Relaxed structures: monolayer PtTe2 on Ir(111)

The learned potential PET-MAD placed the sheet on the contact. DFT then relaxed the sheet and the contact's outer planes.

The sheet on a slab of the contact (Ir76Pt9Te18), relaxed in r2SCAN+rVV10:
103
Lattice="11.8758 0 0 -5.9379 10.2847 0 0 0 25.9118" pbc="T T F"
Ir 0 0 7.014
Ir 4.688 0.541 7.014
Ir 9.376 1.083 7.014
Ir 2.188 1.624 7.014
Ir 6.875 2.165 7.014
Ir -0.313 2.707 7.014
Ir 4.375 3.248 7.014
Ir 9.063 3.789 7.014
Ir 1.875 4.33 7.014
Ir 6.563 4.872 7.014
Ir -0.625 5.413 7.014
Ir 4.063 5.954 7.014
Ir -3.125 6.496 7.014
Ir 1.563 7.037 7.014
Ir 6.25 7.578 7.014
Ir -0.938 8.12 7.014
Ir 3.75 8.661 7.014
Ir -3.438 9.202 7.014
Ir 1.25 9.743 7.014
Ir 3.125 0.361 9.177
Ir 7.813 0.902 9.177
Ir 0.625 1.444 9.177
Ir 5.313 1.985 9.177
Ir 10.001 2.526 9.177
Ir 2.813 3.067 9.177
Ir 7.5 3.609 9.177
Ir 0.312 4.15 9.177
Ir 5 4.691 9.177
Ir -2.188 5.233 9.177
Ir 2.5 5.774 9.177
Ir 7.188 6.315 9.177
Ir 0 6.856 9.177
Ir 4.688 7.398 9.177
Ir -2.5 7.939 9.177
Ir 2.188 8.48 9.177
Ir -5 9.022 9.177
Ir -0.313 9.563 9.177
Ir 4.375 10.104 9.177
Ir 1.563 0.18 11.363
Ir 6.25 0.722 11.363
Ir 10.938 1.263 11.363
Ir 3.75 1.804 11.363
Ir 8.438 2.346 11.363
Ir 1.25 2.887 11.363
Ir 5.938 3.428 11.363
Ir -1.25 3.97 11.363
Ir 3.438 4.511 11.363
Ir 8.125 5.052 11.363
Ir 0.938 5.593 11.363
Ir 5.625 6.135 11.363
Ir -1.563 6.676 11.363
Ir 3.125 7.217 11.363
Ir -4.063 7.759 11.363
Ir 0.625 8.3 11.363
Ir 5.313 8.841 11.363
Ir -1.875 9.383 11.363
Ir 2.813 9.924 11.363
Ir 2.188 1.63 13.544
Ir 6.872 2.164 13.545
Ir 4.377 3.242 13.544
Ir 9.071 3.796 13.523
Ir 1.882 4.331 13.544
Ir -0.623 5.416 13.531
Ir -0.939 8.12 13.514
Ir 3.743 8.676 13.549
Ir 1.255 9.742 13.55
Ir 0.006 0.004 13.55
Ir 4.696 0.529 13.566
Ir 9.376 1.087 13.552
Ir -0.321 2.721 13.573
Ir 6.576 4.861 13.565
Ir 4.061 5.962 13.56
Ir -3.114 6.503 13.576
Ir 1.549 7.03 13.572
Ir 6.24 7.56 13.554
Ir -3.452 9.211 13.572
Te 3.063 3.247 15.869
Te 7.018 3.349 15.904
Te 4.982 6.675 15.944
Te -4.772 10.019 15.927
Te 3.062 10.161 15.896
Te -0.886 10.202 16.049
Te -0.797 3.203 16.068
Te -2.888 6.66 16.105
Te 1.107 6.718 16.083
Pt 11.025 0.937 17.428
Pt 3.061 0.996 17.412
Pt 7.029 1.027 17.409
Pt 1.124 4.416 17.434
Pt 5.035 4.408 17.388
Pt 9.044 4.367 17.39
Pt 7.013 7.785 17.434
Pt -0.903 7.87 17.39
Pt 3.072 7.856 17.432
Te 8.999 2.094 18.812
Te 1.104 2.152 18.845
Te 5.026 2.15 18.815
Te 7.072 5.485 18.829
Te -0.906 5.592 18.833
Te 3.106 5.55 18.829
Te -2.875 8.995 18.826
Te 1.081 8.969 18.832
Te 5.073 8.961 18.844

The sheet on a slab of the contact (Ir95Pt9Te18), relaxed in r2SCAN+rVV10:
122
Lattice="11.8758 0 0 -5.9379 10.2847 0 0 0 28.1365" pbc="T T F"
Ir 1.563 0.18 7.023
Ir 6.25 0.722 7.023
Ir 10.938 1.263 7.023
Ir 3.75 1.804 7.023
Ir 8.438 2.346 7.023
Ir 1.25 2.887 7.023
Ir 5.938 3.428 7.023
Ir -1.25 3.97 7.023
Ir 3.438 4.511 7.023
Ir 8.125 5.052 7.023
Ir 0.938 5.593 7.023
Ir 5.625 6.135 7.023
Ir -1.563 6.676 7.023
Ir 3.125 7.217 7.023
Ir -4.063 7.759 7.023
Ir 0.625 8.3 7.023
Ir 5.313 8.841 7.023
Ir -1.875 9.383 7.023
Ir 2.813 9.924 7.023
Ir 0 0 9.183
Ir 4.688 0.541 9.183
Ir 9.376 1.083 9.183
Ir 2.188 1.624 9.183
Ir 6.875 2.165 9.183
Ir -0.313 2.707 9.183
Ir 4.375 3.248 9.183
Ir 9.063 3.789 9.183
Ir 1.875 4.33 9.183
Ir 6.563 4.872 9.183
Ir -0.625 5.413 9.183
Ir 4.063 5.954 9.183
Ir -3.125 6.496 9.183
Ir 1.563 7.037 9.183
Ir 6.25 7.578 9.183
Ir -0.938 8.12 9.183
Ir 3.75 8.661 9.183
Ir -3.438 9.202 9.183
Ir 1.25 9.743 9.183
Ir 3.125 0.361 11.382
Ir 7.813 0.902 11.382
Ir 0.625 1.444 11.382
Ir 5.313 1.985 11.382
Ir 10.001 2.526 11.382
Ir 2.813 3.067 11.382
Ir 7.5 3.609 11.382
Ir 0.312 4.15 11.382
Ir 5 4.691 11.382
Ir -2.188 5.233 11.382
Ir 2.5 5.774 11.382
Ir 7.188 6.315 11.382
Ir 0 6.856 11.382
Ir 4.688 7.398 11.382
Ir -2.5 7.939 11.382
Ir 2.188 8.48 11.382
Ir -5 9.022 11.382
Ir -0.313 9.563 11.382
Ir 4.375 10.104 11.382
Ir 1.563 0.18 13.589
Ir 6.25 0.722 13.589
Ir 10.938 1.263 13.589
Ir 3.75 1.804 13.589
Ir 8.438 2.346 13.589
Ir 1.25 2.887 13.589
Ir 5.938 3.428 13.589
Ir -1.25 3.97 13.589
Ir 3.438 4.511 13.589
Ir 8.125 5.052 13.589
Ir 0.938 5.593 13.589
Ir 5.625 6.135 13.589
Ir -1.563 6.676 13.589
Ir 3.125 7.217 13.589
Ir -4.063 7.759 13.589
Ir 0.625 8.3 13.589
Ir 5.313 8.841 13.589
Ir -1.875 9.383 13.589
Ir 2.813 9.924 13.589
Ir 9.074 3.796 15.738
Ir -0.939 8.12 15.73
Ir 0.006 0 15.768
Ir 4.693 0.527 15.784
Ir 9.371 1.089 15.772
Ir 2.186 1.629 15.763
Ir 6.874 2.164 15.761
Ir -0.319 2.725 15.793
Ir 4.378 3.244 15.762
Ir 1.882 4.33 15.759
Ir 6.575 4.862 15.786
Ir -0.624 5.416 15.754
Ir 4.064 5.958 15.78
Ir -3.113 6.501 15.793
Ir 1.547 7.031 15.789
Ir 6.238 7.562 15.768
Ir 3.746 8.68 15.768
Ir -3.45 9.214 15.794
Ir 1.259 9.74 15.773
Te 3.06 3.236 18.083
Te 7.017 3.348 18.118
Te -4.766 10.012 18.139
Te 3.061 10.153 18.107
Te 4.977 6.668 18.162
Te -0.797 3.192 18.285
Te -2.888 6.655 18.318
Te 1.105 6.711 18.296
Te -0.88 10.2 18.264
Pt 11.025 0.927 19.639
Pt 3.064 0.99 19.623
Pt 7.03 1.025 19.624
Pt 1.127 4.409 19.644
Pt 5.033 4.4 19.598
Pt 9.044 4.359 19.597
Pt 3.071 7.848 19.645
Pt 7.011 7.778 19.642
Pt -0.904 7.867 19.596
Te 5.026 2.145 21.033
Te 8.997 2.088 21.025
Te 3.107 5.536 21.043
Te 7.073 5.481 21.041
Te -0.909 5.588 21.039
Te -2.872 8.991 21.035
Te 1.082 8.959 21.046
Te 1.106 2.146 21.059
Te 5.073 8.955 21.058
